Relaxed structures: P63/mmc Ti2AlC(0001) on C2/m In2Ge2O7(110)

10 cells of Ti2AlC(0001) on 3 of In2Ge2O7(110), with [5-4-10] along [1-1-2]; the film is strained by +4.7% and −3.8% in the plane and +0.0% along its normal. The learned potential PET-MAD placed the film on the substrate, for up to three pairs of terminations. DFT then relaxed up to 6 Å on each side of the interface, with the rest of the substrate held and the rest of the film rigid, and the same atoms of each slab alone.

The strained slab of P63/mmc Ti2AlC(0001) alone (20 Al, 20 C and 40 Ti atoms), relaxed in r2SCAN+rVV10:
80
Lattice="-5.6525 5.485 0 -9.163 -5.485 0 0 0 25.6" pbc="T T F"
Ti -9.497 -2.405 7.134
Ti -6.534 -2.405 7.134
Ti -13.804 0.337 7.134
Ti -10.842 0.337 7.134
Ti -7.878 0.337 7.134
Ti -4.915 0.337 7.134
Ti -1.952 0.337 7.133
Ti -9.223 3.08 7.134
Ti -6.26 3.08 7.134
Ti -3.297 3.08 7.134
C -9.602 -4.226 8.248
C -10.946 -1.483 8.248
C -7.983 -1.483 8.248
C -5.02 -1.483 8.248
C -12.291 1.26 8.248
C -9.328 1.259 8.248
C -6.365 1.259 8.248
C -3.402 1.26 8.248
C -7.709 4.002 8.248
C -4.747 4.002 8.248
Ti -11.043 -3.307 9.421
Ti -8.08 -3.307 9.421
Ti -12.388 -0.565 9.421
Ti -9.425 -0.565 9.421
Ti -6.462 -0.565 9.421
Ti -3.498 -0.565 9.421
Ti -10.769 2.178 9.421
Ti -7.806 2.178 9.421
Ti -4.843 2.178 9.421
Ti -6.188 4.92 9.421
Al -9.56 -2.344 11.68
Al -6.597 -2.344 11.68
Al -13.868 0.399 11.68
Al -10.905 0.399 11.68
Al -7.941 0.399 11.68
Al -4.978 0.399 11.68
Al -2.015 0.399 11.68
Al -9.286 3.141 11.68
Al -6.323 3.141 11.68
Al -3.36 3.141 11.68
Ti -11.066 -3.283 13.931
Ti -8.103 -3.283 13.931
Ti -12.411 -0.541 13.931
Ti -9.447 -0.541 13.931
Ti -6.484 -0.541 13.931
Ti -3.521 -0.541 13.931
Ti -10.792 2.202 13.931
Ti -7.829 2.202 13.931
Ti -4.866 2.202 13.931
Ti -6.211 4.944 13.931
C -9.622 -4.202 15.076
C -10.967 -1.459 15.076
C -8.004 -1.459 15.076
C -5.04 -1.459 15.076
C -12.311 1.283 15.076
C -9.348 1.283 15.076
C -6.385 1.283 15.076
C -3.422 1.283 15.076
C -7.73 4.026 15.076
C -4.767 4.026 15.076
Ti -9.523 -2.38 16.23
Ti -6.559 -2.38 16.23
Ti -13.83 0.362 16.23
Ti -10.867 0.362 16.23
Ti -7.904 0.362 16.23
Ti -4.941 0.362 16.23
Ti -1.978 0.362 16.23
Ti -9.249 3.105 16.23
Ti -6.286 3.105 16.23
Ti -3.323 3.105 16.23
Al -11.014 -3.325 18.462
Al -8.051 -3.325 18.462
Al -12.359 -0.583 18.462
Al -9.396 -0.583 18.462
Al -6.433 -0.583 18.462
Al -3.469 -0.583 18.462
Al -10.74 2.159 18.462
Al -7.777 2.16 18.462
Al -4.814 2.159 18.462
Al -6.159 4.902 18.462
